Relaxed structures: I4/mcm Zr2Si(001) on Fm-3m TiN(100)

1 cell of Zr2Si(001) on 5 of TiN(100), with [010] along [01-3]; the film is strained by +1.1% and +1.1% in the plane and −0.5% along its normal. The learned potential PET-MAD placed the film on the substrate, for up to three pairs of terminations. DFT then relaxed up to 6 Å on each side of the interface, with the rest of the substrate held and the rest of the film rigid, and the same atoms of each slab alone.

The interface (30 N, 10 Si, 30 Ti and 20 Zr atoms), relaxed in r2SCAN+rVV10:
90
Lattice="2.9929 5.9858 0 -5.9858 2.9929 0 0 0 38.4" pbc="T T F"
N -5.984 2.993 6.888
N -2.991 2.993 6.888
N 0.001 2.993 6.888
N -2.991 5.985 6.888
N 0.001 5.985 6.888
Ti -1.496 1.494 7.071
Ti -4.489 4.487 7.071
Ti -1.496 4.487 7.071
Ti 1.497 4.487 7.071
Ti -1.496 7.48 7.071
N -1.497 1.495 9.052
Ti -2.995 2.991 9.072
Ti -0.002 2.991 9.072
N -4.49 4.488 9.052
N -1.497 4.488 9.052
N 1.496 4.488 9.052
Ti -2.995 5.984 9.072
Ti -0.002 5.984 9.072
Ti 2.991 5.984 9.072
N -1.497 7.481 9.052
Ti -1.499 1.496 11.152
N -2.993 2.992 11.181
N 0 2.992 11.181
Ti -4.492 4.489 11.152
Ti -1.499 4.489 11.152
Ti 1.494 4.489 11.152
N -2.993 5.984 11.181
N 0 5.985 11.181
N 2.992 5.984 11.181
Ti -1.499 7.482 11.152
N -1.498 1.494 13.277
Ti -2.992 2.978 13.275
Ti -0.004 3.007 13.275
N -4.491 4.489 13.253
N -1.499 4.49 13.277
N 1.493 4.488 13.277
Ti -2.98 5.988 13.275
Ti -0.002 5.985 13.303
Ti 2.977 5.983 13.275
N -1.497 7.483 13.277
Ti -4.491 4.489 15.318
Ti -1.474 1.489 15.416
N -2.979 2.986 15.393
N -0.017 2.999 15.392
Ti -1.522 4.496 15.416
Ti 1.488 4.465 15.416
N -2.988 6.001 15.392
N -0.002 5.985 15.428
N 2.985 5.97 15.393
Ti -1.491 7.506 15.416
N -4.491 4.489 17.261
Ti -2.955 2.943 17.467
Ti -0.041 3.043 17.467
Ti 2.942 5.946 17.467
Ti -2.945 6.025 17.467
Ti -0.002 5.986 17.486
N -1.466 1.475 17.595
N -1.53 4.511 17.595
N 1.474 4.458 17.595
N -1.477 7.514 17.595
Si -4.491 4.489 19.044
Zr -1.088 1.509 19.904
Zr 1.507 4.08 19.904
Zr -1.907 4.477 19.904
Zr -1.51 7.891 19.904
Si -0.001 5.986 21.301
Si -4.49 4.489 21.419
Zr -2.905 2.513 22.615
Zr -0.09 3.473 22.615
Zr 2.512 5.896 22.615
Zr -2.514 6.075 22.615
Si -4.491 4.489 23.937
Si -0.001 5.986 23.917
Zr -1.022 1.578 25.225
Zr 1.577 4.015 25.224
Zr -1.972 4.406 25.224
Zr -1.58 7.958 25.225
Si -4.491 4.489 26.512
Si -0.003 5.986 26.557
Zr -2.915 2.516 27.872
Zr -0.079 3.47 27.871
Zr 2.514 5.908 27.875
Zr -2.519 6.064 27.873
Si -4.491 4.488 29.12
Si -0.001 5.985 29.194
Zr -0.988 1.548 30.401
Zr 1.544 3.974 30.4
Zr -2.008 4.44 30.398
Zr -1.542 7.99 30.402
Si -4.487 4.486 31.566

The strained slab of I4/mcm Zr2Si(001) alone (10 Si and 20 Zr atoms), relaxed in r2SCAN+rVV10:
30
Lattice="2.9929 5.9858 0 -5.9858 2.9929 0 0 0 25.92" pbc="T T F"
Si -4.486 4.494 6.601
Zr -0.994 1.548 7.772
Zr 1.548 3.996 7.773
Zr -1.992 4.447 7.772
Zr -1.541 7.986 7.773
Si -4.486 4.494 9.028
Si 0.003 5.991 8.963
Zr -2.915 2.524 10.3
Zr -0.071 3.472 10.3
Zr 2.522 5.917 10.3
Zr -2.516 6.065 10.3
Si 0.003 5.991 11.649
Si -4.486 4.495 11.659
Zr -1.018 1.584 12.96
Zr 1.582 4.02 12.959
Zr -1.968 4.411 12.959
Zr -1.575 7.963 12.959
Si -4.487 4.494 14.246
Si 0.002 5.991 14.292
Zr -2.911 2.522 15.607
Zr -0.075 3.475 15.606
Zr 2.519 5.913 15.609
Zr -2.514 6.069 15.608
Si -4.487 4.494 16.855
Si 0.004 5.99 16.929
Zr -0.983 1.553 18.136
Zr 1.549 3.979 18.135
Zr -2.003 4.446 18.133
Zr -1.538 7.996 18.137
Si -4.482 4.491 19.301

The interface (30 N, 10 Si, 30 Ti and 20 Zr atoms), relaxed in r2SCAN+rVV10:
90
Lattice="2.9929 5.9858 0 -5.9858 2.9929 0 0 0 38.4" pbc="T T F"
N -5.984 2.993 6.972
N -2.991 2.993 6.972
N 0.001 2.993 6.972
N -2.991 5.985 6.972
N 0.001 5.985 6.972
Ti -1.496 1.494 7.154
Ti -4.489 4.487 7.154
Ti -1.496 4.487 7.154
Ti 1.497 4.487 7.154
Ti -1.496 7.48 7.154
N -1.497 1.495 9.135
N -4.49 4.488 9.135
N -1.497 4.488 9.135
N 1.496 4.488 9.135
N -1.497 7.481 9.135
Ti -2.995 2.991 9.155
Ti -0.002 2.991 9.155
Ti -2.995 5.984 9.155
Ti -0.002 5.984 9.155
Ti 2.991 5.984 9.155
Ti -1.499 1.496 11.235
Ti -4.492 4.489 11.235
Ti -1.499 4.489 11.235
Ti 1.494 4.489 11.235
Ti -1.499 7.482 11.235
N -2.993 2.992 11.265
N 0 2.992 11.265
N -2.993 5.984 11.265
N 0 5.985 11.265
N 2.992 5.984 11.265
N -1.497 1.498 13.349
N -4.493 4.49 13.349
N -1.496 4.488 13.35
N 1.494 4.487 13.349
N -1.498 7.482 13.329
Ti -2.993 2.995 13.376
Ti -0.002 2.993 13.388
Ti -2.996 5.983 13.376
Ti 0.001 5.984 13.376
Ti 2.989 5.987 13.376
Ti -1.498 7.482 15.44
Ti -1.498 1.504 15.482
N -2.993 2.996 15.459
N -0.002 2.993 15.489
Ti -4.499 4.489 15.482
Ti -1.49 4.489 15.483
Ti 1.495 4.481 15.483
N -2.996 5.982 15.459
N 0.002 5.984 15.459
N 2.988 5.987 15.459
Ti -3.003 2.995 17.462
Ti -0.001 2.993 17.527
Ti -2.986 5.984 17.462
Ti 0.001 5.995 17.462
Ti 2.989 5.977 17.462
N -1.498 7.482 17.579
N -1.533 1.516 17.667
N -4.51 4.454 17.667
N -1.479 4.525 17.667
N 1.53 4.47 17.667
Zr -1.905 1.472 19.889
Zr -4.466 4.082 19.89
Zr 1.903 4.515 19.889
Zr -1.523 4.898 19.889
Si -0.001 2.994 21.218
Si -1.497 7.483 21.169
Zr -0.087 0.467 22.532
Zr -2.528 3.08 22.532
Zr 0.086 5.521 22.532
Zr -3.46 5.9 22.532
Si -0.001 2.994 23.842
Si -1.497 7.483 23.835
Zr -1.965 1.418 25.147
Zr -4.411 4.021 25.147
Zr 1.964 4.57 25.147
Zr -1.578 4.958 25.146
Si -0.001 2.993 26.463
Si -1.497 7.482 26.458
Zr -0.088 0.47 27.789
Zr -2.525 3.08 27.787
Zr 0.086 5.515 27.789
Zr -3.464 5.901 27.788
Si -0.002 2.993 29.056
Si -1.499 7.483 29.055
Zr -1.998 1.497 30.4
Zr -4.486 3.99 30.398
Zr 1.992 4.491 30.401
Zr -1.502 4.986 30.397
Si -0.004 2.993 31.488
Si -1.498 7.481 31.488

The strained slab of I4/mcm Zr2Si(001) alone (10 Si and 20 Zr atoms), relaxed in r2SCAN+rVV10:
30
Lattice="2.9929 5.9858 0 -5.9858 2.9929 0 0 0 25.6" pbc="T T F"
Zr -1.967 1.429 7.045
Zr -4.412 4.022 7.045
Zr 1.974 4.569 7.045
Zr -1.568 4.969 7.045
Si 0.004 2.999 8.209
Si -1.493 7.488 8.207
Zr -0.062 0.483 9.537
Zr -2.513 3.064 9.537
Zr 0.069 5.515 9.537
Zr -3.466 5.926 9.537
Si 0.003 2.999 10.888
Si -1.493 7.488 10.892
Zr -1.961 1.423 12.202
Zr -4.407 4.027 12.202
Zr 1.968 4.575 12.202
Zr -1.574 4.963 12.201
Si 0.003 2.998 13.518
Si -1.493 7.487 13.513
Zr -0.084 0.475 14.844
Zr -2.521 3.085 14.842
Zr 0.09 5.52 14.844
Zr -3.46 5.906 14.843
Si 0.002 2.998 16.111
Si -1.495 7.488 16.11
Zr -1.994 1.502 17.455
Zr -4.482 3.996 17.454
Zr 1.996 4.496 17.456
Zr -1.498 4.991 17.453
Si 0 2.998 18.543
Si -1.494 7.486 18.543

The interface (30 N, 10 Si, 30 Ti and 20 Zr atoms), relaxed in r2SCAN+rVV10:
90
Lattice="2.9929 5.9858 0 -5.9858 2.9929 0 0 0 38.4" pbc="T T F"
N -5.984 2.993 7.285
N -2.991 2.993 7.285
N 0.001 2.993 7.285
N -2.991 5.985 7.285
N 0.001 5.985 7.285
Ti -1.496 1.494 7.468
Ti -4.489 4.487 7.468
Ti -1.496 4.487 7.468
Ti 1.497 4.487 7.468
Ti -1.496 7.48 7.468
N -1.497 1.495 9.448
N -4.49 4.488 9.448
N -1.497 4.488 9.448
N 1.496 4.488 9.448
N -1.497 7.481 9.448
Ti -2.995 2.991 9.469
Ti -0.002 2.991 9.469
Ti -2.995 5.984 9.469
Ti -0.002 5.984 9.469
Ti 2.991 5.984 9.469
Ti -1.499 1.496 11.549
Ti -4.492 4.489 11.549
Ti -1.499 4.489 11.549
Ti 1.494 4.489 11.549
Ti -1.499 7.482 11.549
N -2.993 2.992 11.578
N 0 2.992 11.578
N -2.993 5.984 11.578
N 0 5.985 11.578
N 2.992 5.984 11.578
Ti -0.003 0.014 13.688
N -1.502 1.495 13.662
Ti -2.982 2.993 13.687
Ti -0.005 2.991 13.694
N -4.491 4.486 13.661
N -1.5 4.491 13.663
N 1.495 4.489 13.661
Ti -3.009 5.983 13.689
Ti 0.001 5.974 13.689
N -1.498 7.482 13.664
N -0.013 0.009 15.824
Ti -1.542 1.493 15.774
N -2.987 3.002 15.823
N -0.003 2.992 15.784
Ti -4.491 4.446 15.771
Ti -1.5 4.534 15.776
Ti 1.539 4.487 15.772
N -3.005 5.975 15.825
N 0.007 5.977 15.823
Ti -1.504 7.483 15.771
Ti -0.025 2.988 17.821
N -1.5 7.482 17.753
Ti -0.047 0.06 17.94
N -1.536 1.496 17.947
Ti -2.939 3.05 17.935
N -4.491 4.453 17.927
N -1.5 4.527 17.938
N 1.53 4.491 17.917
Ti -3.069 5.937 17.93
Ti 0.058 5.917 17.924
Si -1.478 7.47 19.563
Si 0.085 3.001 20.174
Zr -1.95 1.464 20.578
Zr -4.408 3.968 20.635
Zr -1.52 4.964 20.593
Zr 2.039 4.563 20.651
Si -1.457 7.462 22.101
Si 0 2.975 22.352
Zr -0.057 0.426 23.407
Zr -2.531 3.069 23.412
Zr 0.117 5.53 23.406
Zr -3.413 5.888 23.399
Si 0.026 2.977 24.727
Si -1.47 7.467 24.732
Zr -1.938 1.402 26.043
Zr -4.383 4.006 26.043
Zr 1.992 4.555 26.043
Zr -1.551 4.942 26.042
Si 0.027 2.977 27.371
Si -1.469 7.465 27.368
Zr -0.035 0.463 28.709
Zr -2.488 3.039 28.706
Zr 0.088 5.49 28.708
Zr -3.445 5.91 28.706
Si 0.026 2.977 29.987
Si -1.471 7.465 29.985
Zr -1.945 1.4 31.18
Zr -4.376 4.001 31.183
Zr 1.993 4.559 31.182
Zr -1.56 4.943 31.182

The strained slab of I4/mcm Zr2Si(001) alone (10 Si and 20 Zr atoms), relaxed in r2SCAN+rVV10:
30
Lattice="2.9929 5.9858 0 -5.9858 2.9929 0 0 0 25.6" pbc="T T F"
Si -0.001 2.974 7.049
Si -1.497 7.464 7.049
Zr -1.993 1.47 8.153
Zr -4.482 3.975 8.153
Zr 1.992 4.479 8.153
Zr -1.505 4.967 8.153
Si -0.001 2.974 9.472
Si -1.497 7.464 9.472
Zr -0.086 0.452 10.755
Zr -2.524 3.06 10.755
Zr 0.085 5.497 10.755
Zr -3.464 5.882 10.755
Si -0.001 2.974 12.083
Si -1.497 7.464 12.087
Zr -1.965 1.399 13.399
Zr -4.41 4.003 13.399
Zr 1.965 4.551 13.399
Zr -1.578 4.939 13.398
Si 0 2.974 14.727
Si -1.496 7.462 14.724
Zr -0.062 0.46 16.065
Zr -2.515 3.036 16.062
Zr 0.061 5.487 16.064
Zr -3.471 5.907 16.062
Si -0.001 2.974 17.343
Si -1.498 7.462 17.341
Zr -1.971 1.397 18.536
Zr -4.403 3.998 18.539
Zr 1.967 4.556 18.538
Zr -1.587 4.94 18.538
